Relaxed crystal structures

K2BaS2 (P-3m1), relaxed in r2SCAN:
{"group": "P-3m1", "cell": {"a": 4.859, "c": 8.02}, "sites": [["Ba", "1a", 0, 0, 0], ["K", "2d", "1/3", "2/3", 0.6309], ["S", "2d", "1/3", "2/3", 0.2149]]}

K4BaS3 (R-3m), relaxed in r2SCAN:
{"group": "R-3m", "cell": {"a": 4.98, "c": 36.799}, "sites": [["Ba", "3a", 0, 0, 0], ["K", "6c", 0, 0, 0.4104], ["K", "6c", 0, 0, 0.1988], ["S", "6c", 0, 0, 0.2882], ["S", "3b", 0, 0, 0.5]]}

Cs2BaS2 (Ibam), relaxed in r2SCAN:
{"group": "Ibam", "cell": {"a": 8.255, "b": 13.659, "c": 7.91}, "sites": [["Ba", "4a", 0, 0, 0.25], ["Cs", "8j", 0.1238, 0.3521, 0], ["S", "8j", 0.2149, 0.1062, 0]]}

Rb4BaS3 (Imm2), no spin, relaxed in r2SCAN:
{"group": "Imm2", "cell": {"a": 5.337, "b": 16.398, "c": 7.723}, "sites": [["Rb", "4d", 0, 0.3123, 0], ["Rb", "4d", 0, 0.3681, 0.4993], ["Ba", "2a", 0, 0, 0.4694], ["S", "2b", 0, 0.5, 0.1704], ["S", "4d", 0, 0.1603, 0.2653]]}

Rb2Ba4S5 (P-3m1), no spin, relaxed in r2SCAN:
{"group": "P-3m1", "cell": {"a": 4.666, "c": 19.942}, "sites": [["S", "1a", 0, 0, 0], ["Ba", "2d", "1/3", "2/3", 0.0906], ["S", "2d", "1/3", "2/3", 0.8187], ["Ba", "2c", 0, 0, 0.2719], ["S", "2d", "1/3", "2/3", 0.3626], ["Rb", "2d", "1/3", "2/3", 0.5599]]}

Cs4BaS3 (Pm), no spin, relaxed in r2SCAN:
{"group": "Pm", "cell": {"a": 9.29, "b": 4.706, "c": 8.53, "beta": 116.09}, "sites": [["S", "1b", 0, 0.5, 0], ["S", "1a", 0.6438, 0, 0.2169], ["S", "1a", 0.459, 0, 0.6823], ["Ba", "1b", 0.6457, 0.5, -0.0347], ["Cs", "1a", 0.2525, 0, -0.0691], ["Cs", "1a", 0.0505, 0, 0.3174], ["Cs", "1a", 0.8119, 0, 0.6638], ["Cs", "1b", 0.4308, 0.5, 0.366]]}

K2BaS2 (P-3m1), relaxed in r2SCAN:
{"group": "P-3m1", "cell": {"a": 4.85, "c": 16.088}, "sites": [["S", "1a", 0, 0, 0], ["Ba", "2d", "1/3", "2/3", 0.1074], ["S", "2d", "1/3", "2/3", 0.7852], ["K", "2c", 0, 0, 0.2923], ["K", "2d", "1/3", "2/3", 0.5778], ["S", "1b", 0, 0, 0.5]]}
